Relaxed structures: Ba3Be on amorphous HfO2

The learned potential PET-MAD made the oxide and the electrode by melting and quenching. DFT then relaxed the atoms toward forces of 0.1 eV/Å.

A periodic stack of oxide and electrode (Ba19Be6Hf42O84), relaxed in r2SCAN:
151
Lattice="10.5 0 0 0 10.5 0 0 0 27.2329" pbc="T T T"
O 4.81 9.146 0.028
O 5.14 3.359 0.135
Hf 1.105 3.741 0.107
Hf 1.402 0.167 0.181
O 7.252 8.588 0.263
O 8.759 0.08 0.397
O 0.702 8.784 0.372
O 6.74 5.388 0.518
O 3.175 7.154 0.622
Hf 4.655 5.35 0.724
O 9.366 7.17 0.761
Hf 8.144 3.814 0.988
O 5.579 0.794 1.395
Hf 3.958 2.31 1.42
Hf 1.002 7.065 1.39
Hf 7.526 7.003 1.48
O 10.066 3.484 1.732
O 2.745 10.102 1.737
O 2.065 2.999 1.795
Hf 4.172 8.674 1.901
O 0.478 0.504 2.024
Hf 9.12 1.303 2.047
O 5.47 6.926 2.239
O 4.364 4.219 2.35
O 7.347 2.594 2.499
O 8.181 5.257 2.728
O 0.936 5.699 2.927
O 2.616 7.856 3.062
O 0.08 8.08 3.056
O 7.924 10.489 3.182
Hf 1.296 9.688 3.342
Hf 6.114 0.936 3.404
Hf 0.836 3.577 3.44
O 7.883 7.68 3.444
O 4.258 1.867 3.455
O 5.059 9.52 3.49
O 9.498 2.216 3.909
Hf 7.981 3.763 4.341
Hf 6.353 6.36 4.287
Hf 9.704 6.533 4.284
Hf 4.607 3.75 4.398
O 2.518 4.349 4.393
Hf 2.525 6.369 4.517
O 1.36 1.979 4.631
O 9.989 4.511 4.719
O 10.276 10.097 4.705
Hf 8.085 9.269 4.85
O 2.682 10.131 4.78
O 6.384 2.503 4.944
O 4.527 5.783 4.904
O 6.347 0.013 5.365
O 7.89 5.598 5.363
O 0.86 6.588 5.538
Hf 4.514 9.195 5.513
O 6.28 7.987 5.626
Hf 10.134 1.347 5.675
O 9.165 7.877 5.801
O 3.269 7.72 5.95
Hf 2.781 1.376 5.952
O 3.962 2.968 6.236
O 8.642 2.724 6.356
O 8.588 0.089 6.548
Hf 7.105 1.435 6.643
O 4.011 0.034 6.931
O 1.135 1.072 7.032
Ba 1.026 8.711 7.019
Ba 9.661 4.924 7.41
Ba 4.216 5.03 7.981
Ba 7.433 8.261 8.128
Ba 4.553 0.418 9.417
Be 6.231 4.852 10.458
Be 5.541 6.923 10.652
Ba 8.026 1.913 10.775
Be 5.123 3.226 11.46
Ba 2.055 3.649 11.601
Ba 8.813 6.262 11.63
Ba 2.488 7.799 11.698
Be 4.853 5.403 11.984
Be 6.594 4.258 12.509
Be 4.819 3.95 13.551
Ba 4.476 0.841 13.852
Ba 5.863 6.965 14.552
Ba 7.926 3.221 15.201
Ba 2.118 4.865 15.258
Ba 1.253 0.316 17.634
Ba 10.089 6.555 18.351
Ba 4.337 3.292 18.769
Ba 3.983 7.545 18.794
Ba 9.346 2.748 20.07
O 1.366 0.123 20.23
O 1.892 7.546 20.151
Ba 7.167 8.992 20.159
O 9.575 8.033 20.401
O 3.675 5.275 20.532
O 0.012 5.35 20.696
O 3.936 2.135 21.002
Hf 0.734 8.904 21.113
Hf 1.791 5.85 21.309
O 5.084 7.538 21.425
O 1.001 2.605 21.465
O 7.901 1.002 21.592
O 6.315 3.528 21.566
Hf 5.39 5.461 21.58
Hf 2.387 1.148 21.738
Hf 5.711 1.462 21.924
Hf 9.144 6.527 22.008
O 0.645 7.266 22.512
O 2.4 9.33 22.531
Hf 4.499 9.019 22.607
O 6.256 9.972 22.599
O 7.236 5.765 22.71
O 8.209 8.228 22.694
O 10.313 9.836 22.835
O 2.024 4.745 22.981
O 4.092 0.659 23.076
Hf 7.784 3.641 23.112
Hf 8.242 10.175 23.172
Hf 0.46 3.318 23.272
O 4.667 5.504 23.425
O 9.597 5.108 23.627
O 1.712 1.65 23.723
O 6.567 2.075 23.704
O 9.247 2.345 24.096
Hf 1.041 8.856 24.23
O 5.16 8.183 24.408
Hf 6.376 6.405 24.542
O 3.934 3.122 24.774
Hf 3.009 5.023 24.794
O 2.422 7.067 24.779
Hf 3.295 1.185 24.936
O 6.903 4.421 24.873
O 1.062 4.165 25.21
O 10.341 7.638 25.232
O 7.956 10.167 25.238
Hf 5.834 2.838 25.516
O 2.604 9.693 25.452
O 5.196 0.801 25.616
Hf 9.766 5.668 25.569
O 8.039 6.825 25.552
O 0.043 10.216 25.631
O 4.806 6.124 25.94
Hf 3.79 7.975 25.948
Hf 9.154 1.53 26.032
O 9.202 3.927 26.494
Hf 9.211 8.75 26.598
O 7.254 1.974 26.65
O 0.433 1.876 26.884
O 2.955 4.588 26.922
O 2.965 1.476 26.975
Hf 6.458 10.457 26.954
O 0.606 5.695 27.222

A periodic stack of oxide and electrode (Ba19Be6Hf42O84), relaxed in r2SCAN:
151
Lattice="10.5 0 0 0 10.5 0 0 0 26.953" pbc="T T T"
Hf 3.441 8.632 0.006
Hf 8.507 8.961 0.289
O 2.108 10.287 0.353
Hf 5.768 6.341 0.45
O 9.991 7.622 0.664
Hf 8.277 3.631 0.784
O 7.134 10.477 0.946
O 4.529 10.469 0.974
O 1.856 5.026 1.195
O 7.004 7.967 1.22
O 6.008 2.738 1.385
O 1.899 7.788 1.408
O 0.818 1.653 1.488
O 9.989 4.163 1.543
O 3.253 2.597 1.558
O 4.471 5.062 1.584
O 7.235 5.304 1.558
O 4.542 7.771 1.683
O 9.38 9.819 1.947
Hf 2.742 0.589 2.18
Hf 8.313 1.083 2.337
Hf 5.843 9.361 2.3
Hf 1.155 3.448 2.378
Hf 3.056 6.387 2.473
Hf 0.142 8.265 2.628
Hf 4.793 3.4 2.902
O 1.45 9.815 3.074
O 6.53 0.804 3.191
O 8.069 3.333 3.243
O 2.873 4.296 3.532
O 4.087 9.962 3.467
Hf 7.69 5.371 3.557
O 1.238 6.748 3.642
O 9.091 6.935 3.561
O 9.519 1.266 3.922
O 1.996 1.768 3.881
O 5.739 4.879 3.941
O 6.687 9.006 4.114
O 0.348 3.885 4.204
O 3.943 7.128 4.192
O 9.987 9.162 4.512
Hf 0.669 0.338 4.738
O 4.937 2.312 4.663
Hf 9.072 2.932 5.049
Hf 0.011 5.863 5.033
Hf 6.359 0.425 5.148
Hf 8.343 8.272 5.231
Hf 3.597 8.937 5.196
O 7.081 6.603 5.263
Hf 2.171 3.441 5.398
Hf 5.145 6.078 5.572
O 7.312 2.159 5.885
O 1.962 9.759 5.921
O 3.791 4.626 5.951
O 0.272 1.886 6.087
O 4.824 10.161 6.151
O 9.565 7.052 6.333
O 1.225 4.979 6.367
O 7.688 9.859 6.368
Hf 5.158 3.055 6.539
O 4.291 7.555 6.716
O 3.195 2.476 6.881
O 5.963 4.795 7.099
Ba 8.227 5.553 7.936
Ba 8.604 1.19 8.134
Ba 2.273 0.642 8.177
Ba 2.728 5.804 8.252
Ba 5.735 9.053 8.318
Ba 0.265 3.02 11.692
Ba 9.82 9.262 11.883
Ba 3.594 9.918 12.294
Ba 6.251 6.399 13.849
Be 0.888 0.536 14.102
Ba 1.336 6.792 14.426
Ba 3.278 2.833 14.917
Be 4.15 8.88 15.123
Ba 7.207 10.306 15.138
Ba 9.493 3.231 15.362
Be 2.192 9.734 15.357
Be 0.004 9.613 15.469
Be 1.037 0.824 16.209
Be 1.119 9.341 17.348
Ba 3.632 7.108 17.698
Ba 3.923 0.305 17.856
Ba 9.372 7.207 18.027
Ba 6.379 3.966 18.728
Ba 9.388 0.912 18.886
Ba 1.461 3.515 19.124
O 2.032 0.873 19.862
O 0.439 7.425 20.12
O 3.476 8.48 20.097
Hf 1.508 9.141 20.106
O 3.983 3.104 20.605
O 4.946 0.239 20.659
O 7.788 0.321 20.768
O 7.089 8.06 20.826
O 5.403 5.91 20.945
O 7.168 3.021 20.953
O 8.87 5.266 20.985
O 10.15 2.264 21.191
Hf 5.136 8.775 21.189
O 10.303 9.917 21.154
Hf 3.288 1.321 21.321
O 2.062 5.266 21.251
Hf 3.937 4.762 21.659
Hf 6.428 1.331 21.825
Hf 0.358 6.296 21.793
Hf 7.239 6.278 21.783
Hf 8.485 9.335 21.921
Hf 8.851 3.476 22.133
O 2.198 10.138 22.125
Hf 0.385 0.897 22.567
O 9.045 7.345 22.64
O 6.534 9.83 22.695
O 2.13 2.166 22.822
O 1.316 7.553 22.922
O 4.624 1.362 22.988
O 4.279 8.431 22.983
O 10.413 4.707 23.057
O 9.142 0.023 23.414
O 7.375 2.309 23.38
O 4.721 4.261 23.356
O 7.677 4.904 23.401
O 6.579 7.199 23.497
O 9.955 2.359 23.778
Hf 2.429 8.895 23.79
O 1.428 0.203 24.519
Hf 3.251 1.413 24.471
Hf 5.89 8.951 24.489
Hf 8.399 6.588 24.599
Hf 6.194 4.123 24.713
Hf 8.435 1.387 24.939
Hf 0.376 3.962 24.886
O 3.933 9.992 25.049
O 6.656 0.265 25.315
O 7.905 8.347 25.362
O 2.002 5.014 25.534
O 10.042 5.751 25.539
O 2.02 7.981 25.609
O 1.857 2.53 25.724
O 4.458 2.42 25.774
O 7.222 5.596 25.862
O 7.159 2.78 25.981
O 4.923 4.971 26.021
O 5.152 7.886 26.06
O 9.469 0.072 26.191
O 9.685 2.789 26.172
Hf 0.71 1.011 26.556
Hf 3.324 4.135 26.842
Hf 1.156 6.537 26.76
Hf 5.808 1.326 26.929
